Relaxed structures from a DFT study of Sb on Si's site next to interstitial Cl in Si (Fd-3m)

They can include metastable forms, forms that only their symmetry keeps from distorting, and reference structures, such as a clean host or a free molecule. Many lattices were held, and may come from another functional. Learned potentials proposed many of the starting structures, and made any amorphous part.

A supercell with the defect (1 Cl, 1 Sb and 215 Si atoms), relaxed in r2SCAN:
217
Lattice="16.3327 0 0 0 0 16.3327 0 -16.3327 0" pbc="T T T"
Si 6.125 -15.652 0.679
Si 11.52 -15.625 0.712
Si 3.402 -12.93 0.678
Si 8.826 -12.913 0.688
Si 14.273 -12.898 0.697
Si 0.681 -10.2 0.681
Si 6.118 -10.203 0.68
Si 11.564 -10.195 0.685
Si 3.402 -7.488 0.686
Si 8.851 -7.482 0.681
Si 14.294 -7.476 0.676
Si 0.657 -4.758 0.691
Si 6.142 -4.772 0.689
Si 11.573 -4.752 0.681
Si 3.432 -2.033 0.698
Si 8.842 -2.04 0.687
Si 0.697 -15.574 0.76
Si 14.092 -1.971 0.895
Si 4.761 -14.293 2.038
Si 2.037 -11.568 2.039
Si 7.471 -11.558 2.048
Si 4.755 -8.849 2.044
Si 10.207 -8.837 2.046
Si 15.651 -8.839 2.04
Si 2.029 -6.119 2.043
Si 7.493 -6.126 2.049
Si 12.932 -6.116 2.037
Si 10.199 -3.401 2.049
Si 15.632 -3.356 2.046
Si 2.035 -0.69 2.049
Si 7.482 -0.678 2.046
Si 10.172 -14.266 2.063
Si 15.627 -14.244 2.09
Si 12.918 -11.547 2.058
Si 4.78 -3.403 2.051
Si 12.769 -0.63 2.202
Si 3.403 -15.656 3.399
Si 8.826 -15.646 3.418
Si 14.267 -15.633 3.442
Si 0.675 -12.908 3.424
Si 6.115 -12.927 3.404
Si 11.56 -12.92 3.413
Si 3.4 -10.212 3.401
Si 8.844 -10.203 3.405
Si 14.288 -10.194 3.409
Si 0.68 -7.487 3.405
Si 6.123 -7.489 3.397
Si 11.571 -7.479 3.402
Si 3.4 -4.761 3.398
Si 8.849 -4.77 3.406
Si 14.286 -4.75 3.398
Si 0.675 -2.035 3.42
Si 6.135 -2.046 3.411
Si 11.475 -2.049 3.494
Si 2.039 -14.293 4.76
Si 7.472 -14.283 4.772
Si 12.915 -14.27 4.791
Si 4.759 -11.567 4.762
Si 10.202 -11.56 4.771
Si 15.643 -11.563 4.767
Si 2.041 -8.851 4.757
Si 7.484 -8.844 4.764
Si 12.926 -8.837 4.766
Si 4.765 -6.127 4.753
Si 10.21 -6.123 4.764
Si 15.65 -6.118 4.757
Si 2.045 -3.402 4.765
Si 7.494 -3.404 4.765
Si 12.921 -3.398 4.773
Si 4.767 -0.682 4.762
Si 10.156 -0.667 4.815
Si 15.644 -0.672 4.776
Si 6.12 -15.653 6.129
Si 0.681 -15.649 6.13
Si 11.56 -15.648 6.14
Si 3.401 -12.93 6.117
Si 8.844 -12.928 6.13
Si 14.287 -12.919 6.14
Si 0.683 -10.224 6.104
Si 6.125 -10.21 6.122
Si 11.568 -10.203 6.129
Si 3.408 -7.493 6.112
Si 8.849 -7.486 6.123
Si 14.29 -7.482 6.12
Si 0.681 -4.767 6.121
Si 6.131 -4.771 6.112
Si 11.566 -4.769 6.125
Si 3.408 -2.042 6.123
Si 8.831 -2.047 6.142
Si 14.286 -2.042 6.132
Si 15.647 -8.885 7.443
Si 4.758 -14.285 7.479
Si 10.206 -14.285 7.497
Si 15.652 -14.287 7.489
Si 2.043 -11.57 7.474
Si 7.485 -11.567 7.487
Si 12.926 -11.563 7.497
Si 4.767 -8.848 7.481
Si 10.208 -8.844 7.487
Si 2.047 -6.137 7.468
Si 7.49 -6.126 7.482
Si 12.925 -6.124 7.481
Si 4.781 -3.407 7.468
Si 10.207 -3.403 7.48
Si 15.652 -3.407 7.482
Si 2.047 -0.68 7.482
Si 7.501 -0.674 7.477
Si 12.928 -0.679 7.491
Si 3.405 -15.646 8.838
Si 0.682 -12.922 8.839
Si 6.126 -12.935 8.843
Si 3.41 -10.219 8.837
Si 8.85 -10.209 8.846
Si 14.291 -10.208 8.849
Si 0.691 -7.557 8.774
Si 6.13 -7.489 8.841
Si 11.573 -7.487 8.847
Si 3.42 -4.777 8.817
Si 8.857 -4.77 8.842
Si 14.285 -4.771 8.835
Si 0.693 -2.054 8.836
Si 6.172 -2.051 8.803
Si 11.563 -2.046 8.84
Si 8.853 -15.653 8.855
Si 14.294 -15.654 8.85
Si 11.571 -12.931 8.856
Si 15.629 -6.242 10.087
Si 4.855 -0.657 10.117
Si 2.038 -14.279 10.2
Si 7.495 -14.284 10.207
Si 12.935 -14.295 10.215
Si 4.768 -11.576 10.202
Si 10.211 -11.568 10.209
Si 15.653 -11.57 10.209
Si 2.049 -8.862 10.191
Si 12.927 -8.851 10.209
Si 7.491 -8.848 10.204
Si 4.774 -6.129 10.201
Si 10.217 -6.125 10.207
Si 2.07 -3.417 10.174
Si 7.505 -3.405 10.198
Si 12.923 -3.398 10.199
Si 10.22 -0.681 10.214
Si 15.662 -0.691 10.198
Si 0.7 -4.941 11.387
Si 3.528 -2.024 11.449
Si 11.586 -15.66 11.584
Si 0.658 -15.627 11.555
Si 6.141 -15.647 11.562
Si 3.404 -12.931 11.569
Si 8.854 -12.931 11.566
Si 14.289 -12.93 11.577
Si 0.684 -10.208 11.564
Si 6.135 -10.22 11.561
Si 11.568 -10.209 11.567
Si 3.422 -7.513 11.554
Si 8.857 -7.49 11.564
Si 14.287 -7.496 11.563
Si 6.153 -4.774 11.558
Si 11.575 -4.762 11.572
Si 8.855 -2.042 11.569
Si 14.284 -2.04 11.552
Si 15.54 -3.672 12.651
Si 2.226 -0.536 12.743
Si 4.781 -14.279 12.926
Si 10.209 -14.291 12.93
Si 2.047 -11.563 12.927
Si 7.497 -11.57 12.926
Si 12.925 -11.562 12.934
Si 4.783 -8.862 12.923
Si 10.208 -8.851 12.928
Si 15.656 -8.846 12.924
Si 2.074 -6.151 12.908
Si 7.503 -6.133 12.926
Si 12.922 -6.134 12.935
Si 4.796 -3.415 12.911
Si 10.216 -3.4 12.934
Si 7.494 -0.678 12.926
Si 15.646 -14.279 12.959
Si 12.949 -0.675 12.97
Sb 1.539 -2.868 13.44
Si 3.43 -15.63 14.301
Si 8.844 -15.647 14.293
Si 14.154 -15.488 14.338
Si 0.68 -12.911 14.295
Si 6.135 -12.921 14.287
Si 11.504 -12.868 14.29
Si 3.409 -10.206 14.289
Si 8.845 -10.204 14.287
Si 14.29 -10.2 14.29
Si 0.695 -7.488 14.276
Si 6.179 -7.536 14.281
Si 11.561 -7.493 14.289
Si 3.546 -4.894 14.301
Si 8.853 -4.765 14.291
Si 14.276 -4.774 14.293
Si 6.142 -2.053 14.28
Si 11.563 -2.033 14.307
Cl 15.825 -1.828 14.848
Si 2.036 -14.28 15.644
Si 4.766 -11.568 15.649
Si 2.048 -8.844 15.649
Si 15.661 -6.126 15.636
Si 4.78 -0.688 15.642
Si 7.484 -14.285 15.653
Si 12.814 -14.177 15.691
Si 15.647 -11.557 15.658
Si 10.177 -11.535 15.664
Si 7.509 -8.866 15.656
Si 12.93 -8.84 15.653
Si 4.865 -6.219 15.677
Si 10.214 -6.121 15.653
Si 7.493 -3.406 15.655
Si 12.936 -3.363 15.678
Si 10.198 -0.671 15.663
Si 2.251 -3.595 15.774
Si 15.217 -0.27 16.086
